Relaxed surfaces of HoGaO3 (Pnma)

Miller indices refer to the conventional cell with roughly a = 5.6 Å, b = 7.6 Å, c = 5.3 Å. A slab's termination, or an adsorbate's site, needn't be the most stable one. Unless it was free, the lattice is the bulk crystal's, which may come from another functional.

A (100) slab (8 Ga, 8 Ho and 24 O atoms), relaxed in r2SCAN:
40
Lattice="5.2205 0 0 0 7.5163 0 0 0 25.789" pbc="T T F"
O 0.893 3.911 7.879
O 0.893 7.364 7.879
O 3.178 5.637 8.448
Ho 0.144 1.879 8.463
O 2.279 1.879 8.832
Ga 2.502 3.896 8.847
Ga 2.502 7.379 8.847
Ho 0.056 5.637 8.972
O 4.171 0.405 9.788
O 4.171 3.353 9.788
O 1.633 4.178 10.528
O 1.633 7.097 10.528
Ho 2.761 1.879 11.086
O 4.629 5.637 11.255
Ga 5.207 3.797 11.478
Ga 5.207 7.477 11.478
O 0.556 1.879 11.588
Ho 2.525 5.637 11.986
O 3.631 0.414 12.582
O 3.631 3.344 12.582
O 1.021 4.172 13.207
O 1.021 7.103 13.207
Ho 5.135 1.879 13.804
O 3.166 5.637 14.201
Ga 2.596 0.039 14.311
Ga 2.596 3.719 14.311
O 2.019 1.879 14.534
Ho 0.151 5.637 14.703
O 4.243 0.419 15.261
O 4.243 3.339 15.261
O 1.561 4.164 16.001
O 1.561 7.111 16.001
Ho 2.666 1.879 16.817
Ga 5.113 0.137 16.942
Ga 5.113 3.621 16.942
O 4.889 5.637 16.957
O 0.567 1.879 17.341
Ho 2.754 5.637 17.326
O 3.503 0.153 17.91
O 3.503 3.605 17.91

A (121) slab (16 Ga, 16 Ho and 48 O atoms), relaxed in r2SCAN with the first 32 atoms held:
80
Lattice="7.6009 0 0 -0.4297 10.681 0 0 0 25.6305" pbc="T T F"
O 5.899 2.595 10.887
Ho 5.814 0.163 11.243
Ho 1.874 0.058 11.347
Ga 0.215 2.593 11.48
Ga 4.015 2.593 11.48
O 5.717 7.34 11.477
Ga 0 7.934 11.48
Ga 3.8 7.934 11.48
O 1.884 8.528 11.484
Ho 6.157 5.129 11.614
Ho 2.217 5.024 11.718
O 2.132 2.591 12.074
O 4.262 4.309 12.426
O 7.504 0.945 12.522
O 0.527 6.295 12.512
O 4.339 9.453 12.62
O 7.277 3.719 13.01
O 4.542 1.546 13.109
O 3.488 6.877 13.119
O -0.246 8.863 13.205
O 1.884 10.581 13.557
Ho 1.798 8.148 13.913
Ho 5.459 8.043 14.017
O 2.132 4.644 14.147
Ga 0.215 5.238 14.15
Ga 4.015 5.238 14.15
O 5.899 5.832 14.154
Ga 0 10.579 14.15
Ga 3.8 10.579 14.15
Ho 2.571 2.433 14.284
Ho 6.232 2.328 14.388
O 5.717 10.576 14.744
O 3.713 1.777 7.85
O 7.051 9.012 7.773
O 7.439 3.514 7.904
O 3.939 7.064 7.94
O 1.982 5.099 8.235
Ho 1.922 2.846 8.549
Ho 5.571 2.769 8.711
Ga 3.974 0.192 8.843
O 1.816 10.09 8.827
Ga -0.239 10.445 8.819
O 5.934 0.556 8.908
Ga 0.144 5.117 8.855
Ga 3.747 5.469 8.909
Ho 5.77 7.8 8.938
Ho 2.13 7.919 8.91
O 5.699 5.242 9.222
O 0.227 6.894 9.615
O 0.771 1.423 9.841
O 3.548 3.702 9.839
O 4.13 9.071 9.836
O 3.168 6.474 10.418
O 0.508 4.229 10.52
O 7.124 9.556 10.527
O 3.762 0.916 10.605
O 0.683 1.575 15.026
O 4.492 3.616 15.103
O 3.507 8.943 15.11
O 0.848 6.698 15.213
O 3.674 1.068 15.789
O -0.115 4.101 15.795
O 0.467 9.47 15.791
O 3.788 6.278 16.016
O 5.917 7.93 16.409
O 6.112 1.935 16.723
Ho 1.885 5.253 16.721
Ho 5.846 5.372 16.693
Ga 0.268 7.703 16.721
Ga 0.471 2.299 16.787
Ga 4.254 2.727 16.811
O 2.199 3.082 16.804
Ga 3.871 8.055 16.776
Ho 6.045 10.403 16.92
Ho 2.093 10.326 17.082
O 2.033 8.073 17.395
O 0.076 6.108 17.691
O 4.177 9.658 17.726
O 0.732 0.714 17.781
O 4.565 4.16 17.858

A (001) slab (16 Ga, 16 Ho and 48 O atoms), relaxed in r2SCAN:
80
Lattice="5.5245 0 0 0 15.0326 0 0 0 27.2482" pbc="T T F"
O 4.78 3.514 8.69
O 4.78 11.031 8.69
O 4.535 7.45 8.757
O 4.535 14.966 8.757
O 2.463 5.367 8.88
O 2.463 12.883 8.88
Ho 0.267 5.495 9.13
Ho 0.267 13.012 9.13
Ga 3.139 3.735 9.518
Ga 3.139 11.251 9.518
Ho 0.164 1.688 9.596
Ga 2.956 7.25 9.643
Ho 0.164 9.204 9.596
Ga 2.956 14.767 9.643
O 2.388 2.018 9.785
O 2.388 9.535 9.785
O 1.184 7.186 10.324
O 1.184 14.702 10.324
O 0.78 4.324 10.827
O 0.78 11.84 10.827
O 3.491 4.09 11.341
O 3.491 11.606 11.341
O 3.567 7.205 11.423
O 3.567 14.722 11.423
O 5.054 1.868 11.63
O 5.054 9.385 11.63
Ho 2.082 5.652 12.123
Ho 2.082 13.169 12.123
Ho 2.813 2.001 12.236
Ho 2.813 9.517 12.236
Ga 5.206 3.865 12.277
Ga 5.206 11.382 12.277
Ga 5.142 0.053 12.439
Ga 5.142 7.569 12.439
O 5.478 5.753 12.921
O 5.478 13.269 12.921
O 1.335 0.561 13.2
O 1.335 8.077 13.2
O 1.375 3.365 13.339
O 1.375 10.882 13.339
O 4.137 3.365 13.835
O 4.137 10.882 13.835
O 4.097 0.561 13.974
O 4.097 8.077 13.974
O 2.716 5.753 14.253
O 2.716 13.269 14.253
Ga 2.38 0.053 14.735
Ga 2.38 7.569 14.735
Ho 0.051 2.001 14.938
Ga 2.444 3.865 14.897
Ho 0.051 9.517 14.938
Ga 2.444 11.382 14.897
Ho 4.845 5.652 15.051
Ho 4.845 13.169 15.051
O 2.292 1.868 15.544
O 2.292 9.385 15.544
O 0.728 4.09 15.833
O 0.805 7.205 15.751
O 0.728 11.606 15.833
O 0.805 14.722 15.751
O 3.542 4.324 16.347
O 3.542 11.84 16.347
O 3.946 7.186 16.85
O 3.946 14.702 16.85
O 5.15 2.018 17.389
O 5.15 9.535 17.389
Ga 0.194 7.25 17.531
Ga 0.194 14.767 17.531
Ho 2.926 1.688 17.578
Ho 2.926 9.204 17.578
Ga 0.377 3.735 17.656
Ga 0.377 11.251 17.656
Ho 3.03 5.495 18.044
Ho 3.03 13.012 18.044
O 5.225 5.367 18.294
O 5.225 12.883 18.294
O 1.773 7.45 18.417
O 1.773 14.966 18.417
O 2.018 3.514 18.484
O 2.018 11.031 18.484

A (120) slab (16 Ga, 16 Ho and 48 O atoms), relaxed in r2SCAN:
80
Lattice="5.2205 0 0 0 13.3632 0 0 0 27.4116" pbc="T T F"
O 4.488 1.035 7.682
O 1.088 8.021 7.924
O 3.897 10.536 8.244
Ho 5.189 12.438 8.167
O 3.179 5.819 8.271
O 2.07 12.666 8.434
Ga 5.152 2.515 8.464
Ho 0.018 6.121 8.54
Ga 5.143 9.257 8.539
O 0.893 4.058 8.698
O 3.616 3.065 9.377
Ga 2.603 4.68 9.602
O 1.105 10.299 9.572
Ho 2.772 1.015 9.667
Ga 2.692 11.397 9.731
O 4.495 7.956 9.76
Ho 2.362 8.258 9.865
O 0.674 1.596 9.993
O 4.28 12.598 10.111
O 1.483 6.345 10.406
O 4.182 5.405 10.811
O 3.259 10.151 11.13
O 1.646 12.576 11.158
Ho 5.097 3.406 11.254
O 2.023 3.851 11.428
Ga 5.163 7.011 11.401
Ga 0.064 0.361 11.457
Ho 0.156 10.701 11.638
O 3.641 1.436 11.681
O 1.036 8.646 11.924
O 3.634 7.674 12.384
Ho 2.682 5.633 12.642
O 0.997 1.521 12.707
O 4.683 12.467 12.848
Ga 2.58 2.62 12.909
Ga 2.66 9.294 12.851
O 0.561 6.116 13.041
O 4.148 3.759 13.225
Ho 2.553 12.964 13.165
O 1.659 10.913 13.553
O 4.269 9.982 13.859
O 1.538 3.772 14.187
Ho 5.163 7.931 14.246
O 3.172 1.416 14.371
Ga 5.19 4.912 14.502
O 2.073 8.428 14.564
Ga 0.05 11.601 14.561
O 3.607 6.011 14.704
Ho 0.072 1.899 14.77
O 1.024 13.221 15.027
O 3.646 12.249 15.488
O 1.031 6.095 15.73
Ho 2.766 10.194 15.774
Ga 2.553 0.52 16.011
O 4.633 3.681 15.984
Ga 2.674 7.171 15.954
Ho 2.487 4.126 16.158
O 4.257 8.319 16.253
O 0.649 10.744 16.282
O 1.572 2.126 16.601
O 4.093 1.187 17.005
O 1.67 8.297 17.301
O 3.285 5.936 17.418
Ho 4.972 12.637 17.547
Ho 0.162 6.517 17.745
Ga 0.082 9.498 17.681
O 1.885 12.939 17.651
Ga 5.213 2.851 17.81
O 3.716 10.596 17.839
O 1.005 4.467 18.034
O 3.503 3.474 18.713
Ho 2.629 1.411 18.872
Ga 2.542 5.017 18.947
Ga 2.533 11.638 18.873
O 4.68 8.229 18.978
O 0.569 1.713 19.141
Ho 2.579 8.457 19.244
O 1.287 10.359 19.168
O 3.699 12.874 19.488
O 1.878 6.497 19.729
